Relaxed point defects in SrLaScO4 (Cmc21)

Each is one defect in a periodic cell, named by the atoms that it adds and removes. Nearby atoms may have rearranged, and its site needn't be the most stable one. Unless it was free, the lattice is the bulk crystal's, which may come from another functional.

Sc in place of one O atom (La12O47Sc13Sr12, charge +1), loosely relaxed in r2SCAN:
84
Lattice="0 0 -11.6821 8.5296 6.2167 -5.841 8.5296 -6.2167 -5.841" pbc="T T T"
O 14.098 -1.041 -20.729
La 14.045 1.32 -20.368
O 12.874 -3.043 -18.765
O 14.457 0.983 -18.033
Sr 11.297 1.331 -17.582
Sc 8.536 3.113 -17.477
Sr 8.542 -4.922 -17.387
Sc 11.325 -2.97 -17.387
La 14.159 -1.28 -17.438
O 11.791 -0.961 -17.227
O 8.168 5.145 -17.059
O 9.745 -2.857 -16.093
O 12.74 2.923 -16.123
O 7.055 2.707 -16.043
O 9.854 2.79 -15.912
O 6.881 -3.345 -15.813
Sr 5.391 -1.312 -15.022
O 14.212 -0.861 -14.96
Sc 11.392 3.094 -14.554
Sr 8.524 4.932 -14.616
Sc 8.485 -2.948 -14.502
Sr 11.388 -1.298 -14.544
Sc 5.696 2.913 -14.463
O 8.7 -5.109 -14.394
La 14.069 1.339 -14.409
La 8.55 1.495 -14.414
O 11.709 1.049 -14.233
O 5.938 0.879 -13.864
O 4.415 -2.912 -13.236
O 7.185 3.416 -13.16
O 10.094 -3.092 -13.094
O 10.02 3.063 -13.006
O 12.99 -2.781 -12.861
O 7.299 -2.599 -12.87
Sc 7.084 -0.51 -12.862
O 14.034 0.911 -11.927
Sr 8.503 -4.918 -11.814
O 8.135 0.938 -11.743
O 2.735 0.97 -11.743
Sr 11.416 1.27 -11.697
Sc 11.506 -3.327 -11.575
Sc 5.745 -3.129 -11.639
Sc 8.466 3.093 -11.603
La 3.022 -1.354 -11.509
La 14.317 -1.346 -11.42
O 5.519 -1.003 -11.37
O 8.876 5.191 -11.422
La 9.063 -1.515 -11.258
Sr 5.46 1.442 -11.327
O 11.322 -1.138 -11.134
O 12.607 3.061 -10.335
O 6.924 3.222 -10.289
O 9.962 -3.505 -10.178
O 7.038 -3.451 -10.057
O 9.763 2.79 -10.003
O 4.015 2.907 -9.888
O 2.688 -0.992 -9.136
O 8.454 -1.03 -8.893
Sr 5.77 -1.348 -8.791
Sr 8.56 4.904 -8.831
Sc 8.529 -3.272 -8.652
La 2.608 1.313 -8.675
La 8.313 1.304 -8.731
Sc 11.321 3.1 -8.696
Sc 5.656 3.238 -8.668
Sr 11.521 -1.343 -8.639
O 5.908 1.078 -8.62
O 11.63 1.056 -8.434
O 8.875 -5.258 -8.209
O 7.221 3.26 -7.351
O 4.313 -2.789 -7.323
O 7.175 -3.165 -7.155
O 10.002 -2.819 -7.248
O 10.122 3.521 -7.076
O 3.097 0.845 -6.379
O 8.686 0.949 -6.376
Sr 5.729 1.31 -6.018
La 8.378 -1.308 -5.892
Sc 5.655 -3.147 -5.812
La 2.704 -1.368 -5.776
O 5.985 -1.051 -5.725
O 4.203 2.54 -4.135
O 2.837 -0.893 -3.343
La 2.696 1.311 -2.598

Sc in place of one O atom (La12O47Sc13Sr12, charge +3), loosely relaxed in r2SCAN:
84
Lattice="0 0 -11.6821 8.5296 6.2167 -5.841 8.5296 -6.2167 -5.841" pbc="T T T"
O 14.115 -1.069 -20.716
La 14.013 1.299 -20.369
O 12.872 -3.048 -18.759
O 14.468 0.99 -18.041
Sr 11.299 1.329 -17.569
Sc 8.536 3.161 -17.487
Sr 8.553 -4.92 -17.421
Sc 11.309 -2.972 -17.38
La 14.144 -1.273 -17.421
O 11.794 -0.967 -17.203
O 8.152 5.163 -17.054
O 9.747 -2.9 -16.05
O 12.77 2.943 -16.108
O 7.087 2.68 -16.016
O 9.905 2.888 -15.965
O 6.88 -3.32 -15.783
Sr 5.365 -1.334 -15.058
O 14.222 -0.871 -14.974
Sr 11.429 -1.315 -14.572
Sc 11.406 3.119 -14.552
Sr 8.51 4.95 -14.604
Sc 8.461 -3.028 -14.471
La 8.581 1.602 -14.512
Sc 5.68 2.96 -14.468
La 14.047 1.331 -14.425
O 8.706 -5.098 -14.324
O 11.648 1.047 -14.264
O 5.862 0.828 -13.911
O 4.423 -2.891 -13.234
O 7.217 3.318 -13.188
O 10.066 -2.992 -13.065
O 9.996 3.051 -13.033
O 12.993 -2.804 -12.874
O 7.307 -2.489 -12.839
Sc 6.89 -0.426 -12.817
O 8.22 0.777 -11.914
O 14.036 0.918 -11.945
Sr 8.524 -4.93 -11.746
O 2.74 0.967 -11.741
Sr 11.419 1.292 -11.705
Sc 11.526 -3.322 -11.576
Sc 5.752 -3.153 -11.641
Sc 8.476 3.103 -11.603
La 2.991 -1.364 -11.497
La 14.29 -1.328 -11.441
O 5.533 -0.967 -11.354
O 8.853 5.15 -11.421
La 9.101 -1.491 -11.257
Sr 5.385 1.471 -11.282
O 11.352 -1.116 -11.175
O 12.61 3.048 -10.337
O 6.928 3.16 -10.309
O 9.985 -3.452 -10.152
O 7.051 -3.467 -10.059
O 9.762 2.719 -10.022
O 4.021 2.909 -9.885
O 2.713 -0.967 -9.114
O 8.503 -1.038 -8.968
Sr 5.784 -1.351 -8.772
Sr 8.562 4.9 -8.829
La 2.627 1.326 -8.671
La 8.333 1.296 -8.656
Sc 11.315 3.087 -8.705
Sc 5.671 3.225 -8.664
Sc 8.536 -3.278 -8.642
Sr 11.481 -1.353 -8.646
O 5.925 1.071 -8.613
O 11.636 1.046 -8.419
O 8.899 -5.26 -8.231
O 4.302 -2.784 -7.302
O 7.217 3.262 -7.34
O 7.171 -3.156 -7.162
O 9.982 -2.807 -7.217
O 10.104 3.517 -7.106
O 3.025 0.864 -6.364
O 8.679 0.934 -6.299
Sr 5.737 1.303 -6.014
La 8.394 -1.347 -5.864
Sc 5.662 -3.163 -5.815
La 2.715 -1.362 -5.785
O 6.019 -1.048 -5.705
O 4.223 2.555 -4.149
O 2.83 -0.913 -3.372
La 2.726 1.287 -2.601

Sc in place of one O atom (La12O47Sc13Sr12, charge -1), relaxed in r2SCAN:
84
Lattice="0 0 -11.6821 8.5296 6.2167 -5.841 8.5296 -6.2167 -5.841" pbc="T T T"
O 14.066 -0.913 -20.809
La 14.063 1.306 -20.35
O 14.509 1.055 -18.028
Sr 11.407 1.335 -17.62
Sr 8.569 -4.911 -17.439
Sc 11.342 -2.999 -17.37
La 14.166 -1.275 -17.433
O 11.739 -0.985 -17.202
O 8.188 5.193 -17.081
O 10.084 3.017 -16.158
O 9.775 -2.975 -16.029
O 7.164 2.802 -15.991
O 12.88 2.79 -16.034
O 6.923 -3.345 -15.824
Sr 5.396 -1.385 -14.956
O 14.209 -0.873 -14.945
La 8.956 1.312 -14.933
Sc 11.427 3.124 -14.558
Sr 8.508 4.897 -14.616
Sc 8.461 -2.921 -14.471
Sr 11.406 -1.327 -14.539
La 14.07 1.331 -14.442
O 8.657 -5.101 -14.306
O 11.667 1.038 -14.255
Sc 5.878 2.726 -14.34
O 5.415 0.745 -13.747
O 4.339 -2.927 -13.181
Sc 7.303 0.021 -13.219
O 9.934 3.068 -13.139
O 9.992 -3.059 -12.993
O 7.205 -2.156 -12.984
O 7.025 3.841 -13.036
O 12.956 -2.816 -12.883
O 4.349 3.165 -12.912
O 14.023 0.895 -11.975
Sr 8.549 -4.946 -11.751
Sc 8.355 2.87 -11.807
Sc 5.762 -2.981 -11.653
O 2.676 0.941 -11.742
Sr 11.412 1.235 -11.745
Sc 11.52 -3.289 -11.524
La 2.947 -1.377 -11.503
La 14.301 -1.365 -11.396
O 8.906 5.18 -11.409
O 7.931 0.727 -11.282
La 8.958 -1.481 -11.233
O 11.323 -1.145 -11.154
Sr 5.365 1.299 -11.209
O 5.238 -1.059 -11.128
O 12.658 2.993 -10.306
O 6.931 3.169 -10.297
O 7.212 -3.289 -10.198
O 9.802 2.724 -10.166
O 10.059 -3.451 -10.083
O 4.002 2.857 -9.857
O 2.726 -0.956 -9.044
Sr 8.562 4.863 -8.934
O 8.541 -1.031 -8.808
La 8.323 1.303 -8.78
Sc 11.297 3.039 -8.755
Sr 11.564 -1.406 -8.663
Sr 5.774 -1.35 -8.698
Sc 5.659 3.218 -8.671
Sc 8.584 -3.307 -8.637
La 2.564 1.331 -8.613
O 5.929 1.069 -8.548
O 11.612 1.014 -8.422
O 8.87 -5.292 -8.28
O 4.284 -2.825 -7.279
O 7.181 3.296 -7.344
O 7.134 -3.216 -7.223
O 9.988 -2.869 -7.193
O 10.025 3.486 -7.248
O 3.006 0.86 -6.31
O 8.599 0.976 -6.221
Sr 5.785 1.298 -5.966
La 8.416 -1.324 -5.899
Sc 8.54 3.185 -5.867
Sc 5.669 -3.168 -5.809
La 2.625 -1.408 -5.773
O 6.014 -1.084 -5.749
O 4.329 2.594 -4.145
O 2.844 -0.94 -3.382
La 2.843 1.269 -2.588

Sc in place of one O atom (La12O47Sc13Sr12, charge -3), loosely relaxed in r2SCAN:
84
Lattice="0 0 -11.6821 8.5296 6.2167 -5.841 8.5296 -6.2167 -5.841" pbc="T T T"
O 14.349 -0.939 -20.849
La 14.609 1.358 -20.372
O 12.829 -2.792 -18.908
O 14.266 0.884 -17.994
Sr 11.3 1.314 -17.698
Sc 8.565 3.129 -17.476
Sr 8.571 -4.899 -17.429
Sc 11.415 -3.08 -17.447
La 14.409 -1.338 -17.356
O 11.134 -1.011 -17.282
O 8.901 5.165 -17.043
O 7.214 -3.289 -16.009
O 9.958 2.716 -15.964
O 7.119 2.862 -16.017
O 10.032 -3.15 -15.891
O 12.795 2.413 -15.838
O 7.951 -0.779 -15.507
O 14.199 -0.935 -14.915
Sr 11.679 -1.301 -14.8
Sr 5.605 -1.313 -14.687
Sr 8.602 4.855 -14.608
La 8.37 1.186 -14.521
Sc 5.698 3.17 -14.545
Sc 8.561 -2.605 -14.43
Sc 11.315 2.768 -14.419
O 8.571 -5.16 -14.285
La 14.426 1.313 -14.283
O 5.582 1.051 -14.19
O 10.901 0.842 -13.809
O 6.957 -2.917 -13.107
O 7.094 3.368 -13.085
O 9.992 3.531 -13.056
O 12.77 3.03 -12.979
O 4.077 -2.876 -12.866
Sc 9.951 -0.545 -12.35
O 8.319 1.049 -12.112
O 2.962 0.925 -11.897
Sr 8.519 -4.857 -11.767
O 14.339 0.913 -11.813
Sr 5.655 1.314 -11.667
Sc 8.576 3.096 -11.666
Sc 11.242 -3.166 -11.599
O 11.889 -1.072 -11.635
Sc 5.57 -3.266 -11.546
La 14.156 -1.409 -11.535
La 2.859 -1.323 -11.341
La 7.831 -1.2 -11.325
Sr 11.711 1.36 -11.309
O 8.246 5.224 -11.307
O 5.363 -1.143 -11.06
O 10.091 3.053 -10.273
O 4.365 2.925 -10.201
O 7.077 -3.375 -10.105
O 7.213 2.908 -10.115
O 10.111 -3.886 -9.962
O 13.02 2.863 -9.929
O 2.94 -1.007 -8.994
Sr 11.286 -1.319 -8.867
Sr 8.524 4.86 -8.82
Sc 8.606 -3.246 -8.72
La 8.647 1.206 -8.722
Sc 5.753 2.961 -8.669
Sc 11.4 3.145 -8.659
Sr 5.53 -1.343 -8.581
La 2.636 1.417 -8.641
O 8.665 -1.089 -8.496
O 11.264 1.041 -8.534
O 6.101 0.967 -8.382
O 8.197 -5.29 -8.229
O 4.201 2.977 -7.321
O 9.88 3.292 -7.335
O 9.998 -3.206 -7.21
O 7.111 -2.945 -7.215
O 7.037 3.509 -7.146
O 2.59 0.891 -6.335
O 8.558 0.997 -6.303
La 8.668 -1.327 -5.974
Sr 5.765 1.312 -5.892
La 2.872 -1.315 -5.776
Sc 5.768 -3.07 -5.713
O 5.287 -1.032 -5.664
O 4.257 2.903 -4.335
O 2.944 -0.915 -3.301
La 3.049 1.318 -2.674

Sc in place of one O atom (La12O47Sc13Sr12, charge +2, atomic moments summing to 0.6 μB), loosely relaxed in r2SCAN:
84
Lattice="0 0 -11.6821 8.5296 6.2167 -5.841 8.5296 -6.2167 -5.841" pbc="T T T"
O 14.103 -1.057 -20.729
La 14.026 1.309 -20.366
O 12.87 -3.047 -18.766
O 14.46 0.986 -18.036
Sr 11.303 1.327 -17.576
Sc 8.537 3.142 -17.486
Sr 8.547 -4.927 -17.402
Sc 11.321 -2.972 -17.384
La 14.156 -1.277 -17.432
O 11.797 -0.967 -17.211
O 8.155 5.15 -17.051
O 9.747 -2.877 -16.073
O 12.759 2.936 -16.115
O 7.083 2.688 -16.019
O 9.881 2.839 -15.939
O 6.881 -3.334 -15.801
Sr 5.366 -1.323 -15.044
O 14.212 -0.865 -14.962
Sr 11.403 -1.305 -14.554
Sc 11.403 3.109 -14.555
Sr 8.515 4.953 -14.604
Sc 8.472 -2.992 -14.488
La 8.57 1.54 -14.48
Sc 5.683 2.938 -14.468
O 8.706 -5.099 -14.367
La 14.058 1.337 -14.418
O 11.675 1.052 -14.251
O 5.911 0.859 -13.888
O 4.417 -2.901 -13.233
O 7.2 3.367 -13.178
O 10.083 -3.05 -13.081
O 9.997 3.049 -13.032
O 12.99 -2.797 -12.869
O 7.315 -2.557 -12.848
Sc 6.988 -0.472 -12.835
O 14.031 0.916 -11.935
Sr 8.515 -4.92 -11.784
O 8.152 0.877 -11.779
O 2.739 0.965 -11.746
Sr 11.42 1.287 -11.7
Sc 11.513 -3.329 -11.579
Sc 5.754 -3.141 -11.642
Sc 8.467 3.089 -11.603
La 3.015 -1.363 -11.505
La 14.304 -1.336 -11.436
O 5.541 -0.99 -11.366
O 8.864 5.17 -11.427
La 9.081 -1.491 -11.261
Sr 5.432 1.456 -11.302
O 11.33 -1.129 -11.16
O 12.61 3.051 -10.332
O 6.927 3.202 -10.295
O 9.971 -3.468 -10.166
O 7.043 -3.47 -10.054
O 9.764 2.764 -10.013
O 4.018 2.907 -9.887
O 2.7 -0.981 -9.126
O 8.482 -1.039 -8.933
Sr 5.773 -1.349 -8.784
Sr 8.558 4.906 -8.834
La 2.616 1.317 -8.673
La 8.326 1.3 -8.699
Sc 11.317 3.095 -8.699
Sc 5.664 3.231 -8.667
Sc 8.531 -3.282 -8.646
Sr 11.502 -1.348 -8.642
O 5.922 1.076 -8.614
O 11.63 1.051 -8.425
O 8.895 -5.259 -8.216
O 4.303 -2.79 -7.307
O 7.221 3.26 -7.346
O 7.173 -3.158 -7.157
O 9.988 -2.81 -7.229
O 10.113 3.524 -7.09
O 3.063 0.854 -6.369
O 8.684 0.938 -6.337
Sr 5.741 1.311 -6.015
La 8.386 -1.329 -5.872
Sc 5.658 -3.153 -5.813
La 2.698 -1.365 -5.782
O 5.999 -1.051 -5.717
O 4.211 2.548 -4.146
O 2.835 -0.9 -3.36
La 2.708 1.303 -2.598

Sc in place of one O atom (La12O47Sc13Sr12, charge +4, atomic moments summing to 0.3 μB), loosely relaxed in r2SCAN:
84
Lattice="0 0 -11.6821 8.5296 6.2167 -5.841 8.5296 -6.2167 -5.841" pbc="T T T"
O 14.108 -1.076 -20.706
La 13.971 1.283 -20.391
O 14.53 1.013 -18.075
Sr 11.287 1.335 -17.563
Sc 8.53 3.167 -17.479
Sr 8.57 -4.933 -17.425
Sc 11.302 -2.952 -17.373
La 14.154 -1.254 -17.436
O 11.829 -0.958 -17.245
O 8.142 5.167 -17.05
O 12.806 2.923 -16.107
O 9.721 -2.744 -16.046
O 7.092 2.685 -16.005
O 9.904 2.92 -15.958
O 6.892 -3.354 -15.792
O 12.54 -3.287 -15.725
Sr 5.365 -1.372 -15.048
O 14.219 -0.867 -14.988
Sr 11.459 -1.324 -14.563
Sc 11.411 3.114 -14.552
Sr 8.521 4.955 -14.605
Sc 8.484 -3.109 -14.494
La 8.577 1.617 -14.504
Sc 5.675 2.977 -14.473
O 8.791 -5.101 -14.353
La 14.04 1.33 -14.426
O 11.621 1.037 -14.281
O 5.883 0.812 -13.947
O 4.407 -2.884 -13.215
O 7.232 3.291 -13.199
O 10.025 -2.941 -13.047
O 7.276 -2.365 -12.957
O 9.993 3.059 -13.044
O 12.969 -2.799 -12.888
O 4.334 3.15 -12.918
Sc 6.815 -0.409 -12.751
O 8.294 0.719 -11.996
O 14.018 0.9 -11.959
Sr 8.578 -4.955 -11.738
Sc 5.766 -3.168 -11.665
O 2.729 0.975 -11.71
Sr 11.395 1.278 -11.705
Sc 11.518 -3.292 -11.565
Sc 8.485 3.116 -11.601
La 2.983 -1.366 -11.493
La 14.293 -1.334 -11.441
O 8.857 5.137 -11.415
O 5.523 -0.94 -11.316
Sr 5.35 1.503 -11.274
La 9.055 -1.518 -11.192
O 11.309 -1.123 -11.149
O 12.614 3.021 -10.324
O 6.929 3.138 -10.312
O 10.005 -3.463 -10.123
O 7.12 -3.412 -10.132
O 9.759 2.705 -10.024
O 2.773 -0.973 -9.104
O 8.496 -1.027 -8.888
Sr 5.768 -1.353 -8.764
Sr 8.56 4.896 -8.824
Sc 11.304 3.088 -8.699
Sc 5.673 3.232 -8.662
Sc 8.536 -3.316 -8.639
Sr 11.47 -1.355 -8.625
O 5.881 1.078 -8.599
La 2.714 1.297 -8.646
La 8.323 1.316 -8.635
O 11.621 1.048 -8.403
O 8.902 -5.276 -8.231
O 4.296 -2.805 -7.292
O 7.204 3.267 -7.33
O 7.145 -3.184 -7.191
O 9.971 -2.835 -7.207
O 10.088 3.519 -7.106
O 2.992 0.873 -6.341
O 8.672 0.944 -6.28
La 8.381 -1.352 -5.963
Sr 5.728 1.304 -5.991
Sc 5.658 -3.189 -5.815
La 2.732 -1.374 -5.78
O 6.017 -1.063 -5.694
O 4.232 2.562 -4.16
O 2.843 -0.923 -3.374
La 2.74 1.283 -2.606

Sc in place of one O atom (La12O47Sc13Sr12, charge -2, atomic moments summing to 0.8 μB), relaxed in r2SCAN:
84
Lattice="0 0 -11.6821 8.5296 6.2167 -5.841 8.5296 -6.2167 -5.841" pbc="T T T"
O 14.053 -0.876 -20.795
La 14.063 1.332 -20.35
O 14.514 1.05 -18.039
Sr 11.392 1.327 -17.622
La 14.182 -1.288 -17.466
Sr 8.566 -4.901 -17.427
Sc 11.356 -3.007 -17.378
O 11.776 -0.992 -17.242
O 8.183 5.211 -17.079
O 10.084 3.049 -16.173
O 9.78 -2.952 -16.04
O 12.862 2.741 -16.036
O 7.127 2.855 -16.031
O 6.932 -3.351 -15.836
O 14.216 -0.869 -14.972
La 8.934 1.34 -14.964
Sr 5.419 -1.38 -14.922
Sr 11.385 -1.31 -14.563
Sc 11.425 3.097 -14.555
Sr 8.509 4.893 -14.617
Sc 8.466 -2.909 -14.473
La 14.083 1.327 -14.432
O 8.655 -5.106 -14.324
Sc 5.885 2.64 -14.349
O 11.708 1.029 -14.207
O 5.376 0.698 -13.685
Sc 7.451 0.063 -13.325
O 4.315 -2.922 -13.158
O 9.947 3.073 -13.128
O 7.033 3.783 -13.061
O 10.004 -3.083 -13.011
O 7.177 -2.201 -12.998
O 12.959 -2.801 -12.88
O 4.357 3.143 -12.92
O 14.018 0.891 -11.953
Sr 8.541 -4.931 -11.767
Sc 8.372 2.866 -11.798
O 2.663 0.944 -11.711
Sr 11.404 1.212 -11.725
Sc 5.756 -2.989 -11.641
Sc 11.503 -3.279 -11.524
La 2.945 -1.376 -11.484
La 14.303 -1.369 -11.375
O 8.902 5.195 -11.43
O 7.978 0.761 -11.297
La 8.879 -1.484 -11.218
Sr 5.401 1.266 -11.229
O 11.294 -1.165 -11.126
O 5.223 -1.087 -11.058
O 12.663 2.994 -10.294
O 6.932 3.179 -10.307
O 7.184 -3.313 -10.167
O 9.807 2.753 -10.166
O 10.047 -3.514 -10.094
O 4.009 2.853 -9.866
O 2.72 -0.966 -9.021
Sr 8.556 4.875 -8.948
La 8.329 1.307 -8.784
Sc 11.295 3.059 -8.751
Sr 11.58 -1.404 -8.656
Sr 5.775 -1.344 -8.662
O 8.482 -1.026 -8.749
Sc 5.655 3.23 -8.68
Sc 8.587 -3.3 -8.635
La 2.569 1.33 -8.62
O 5.933 1.079 -8.548
O 11.586 1.024 -8.424
O 8.864 -5.294 -8.253
O 7.185 3.319 -7.364
O 4.285 -2.82 -7.276
O 10.015 3.517 -7.257
O 7.141 -3.227 -7.206
O 10.005 -2.863 -7.204
O 3.04 0.855 -6.329
O 8.589 1.005 -6.238
Sr 5.774 1.303 -5.973
La 8.428 -1.299 -5.881
Sc 8.533 3.204 -5.878
Sc 5.669 -3.164 -5.803
La 2.637 -1.404 -5.784
O 6.009 -1.082 -5.753
O 4.322 2.577 -4.141
O 2.844 -0.939 -3.396
La 2.84 1.259 -2.581

Sc in place of one Sr atom (La12O48Sc13Sr11, charge +1), loosely relaxed in r2SCAN:
84
Lattice="0 0 -11.6821 8.5296 6.2167 -5.841 8.5296 -6.2167 -5.841" pbc="T T T"
O 14.128 -0.961 -20.811
La 14.019 1.276 -20.229
O 12.653 -3.125 -18.997
O 14.094 0.911 -17.839
Sc 8.821 -4.975 -17.657
Sr 11.38 1.321 -17.462
Sc 8.473 3.119 -17.466
Sc 11.355 -3.086 -17.402
La 8.375 -1.354 -17.317
La 14.053 -1.333 -17.298
O 8.66 5.492 -17.204
O 11.649 -1.055 -17.123
O 7.466 -3.731 -16.404
O 9.993 3.081 -16.082
O 12.886 2.949 -15.896
O 7.185 2.99 -15.906
O 10.107 -3.243 -15.83
O 14.205 -0.928 -14.951
O 8.499 -0.975 -14.938
Sr 8.444 4.937 -14.677
Sc 8.497 -3.245 -14.587
Sr 11.293 -1.321 -14.568
Sr 5.634 -1.271 -14.528
La 14.073 1.363 -14.461
Sc 5.67 3.097 -14.509
Sc 11.347 3.168 -14.505
La 8.453 1.329 -14.443
O 11.434 1.082 -14.301
O 8.889 -5.223 -14.168
O 6.054 1.062 -14.18
O 6.904 -3.124 -13.318
O 9.825 3.362 -13.175
O 12.688 -2.983 -13.137
O 4.09 -2.76 -12.882
O 9.765 -2.833 -12.921
O 6.957 3.517 -12.906
O 13.928 0.922 -12.132
O 8.518 0.956 -12.058
O 2.409 0.97 -11.969
Sr 8.549 -4.922 -11.744
Sr 5.849 1.342 -11.694
Sr 11.351 1.307 -11.748
Sc 5.678 -3.107 -11.614
Sc 11.339 -3.143 -11.582
Sc 8.532 3.211 -11.585
La 2.668 -1.345 -11.516
La 8.434 -1.329 -11.534
La 14.028 -1.303 -11.528
O 6.03 -1.044 -11.376
O 11.532 -1.072 -11.276
O 8.826 5.22 -11.156
O 7.181 -3.454 -10.234
O 4.349 2.723 -10.205
O 10.05 2.819 -10.204
O 10.007 -3.436 -10.016
O 7.224 2.941 -10.03
O 12.989 2.934 -9.967
O 2.997 -0.882 -9.191
O 8.641 -0.937 -9.159
Sr 5.612 -1.27 -8.824
Sr 11.314 -1.318 -8.756
Sc 8.461 -3.113 -8.652
Sc 5.677 3.058 -8.658
Sc 11.362 3.112 -8.656
Sr 8.414 4.966 -8.687
La 2.758 1.332 -8.59
La 8.476 1.336 -8.604
O 6.055 1.034 -8.3
O 11.574 1.044 -8.298
O 8.648 -5.145 -8.004
O 6.876 -2.895 -7.44
O 9.818 3.336 -7.323
O 4.1 -2.768 -7.055
O 6.952 3.501 -7.076
O 9.75 -2.812 -7.028
O 2.847 0.9 -6.195
O 8.52 0.993 -6.133
Sc 5.708 -3.171 -5.77
Sr 5.709 1.272 -5.811
La 2.724 -1.329 -5.618
O 6.024 -1.106 -5.335
O 4.282 2.758 -4.315
O 2.931 -0.886 -3.226
La 2.75 1.37 -2.741
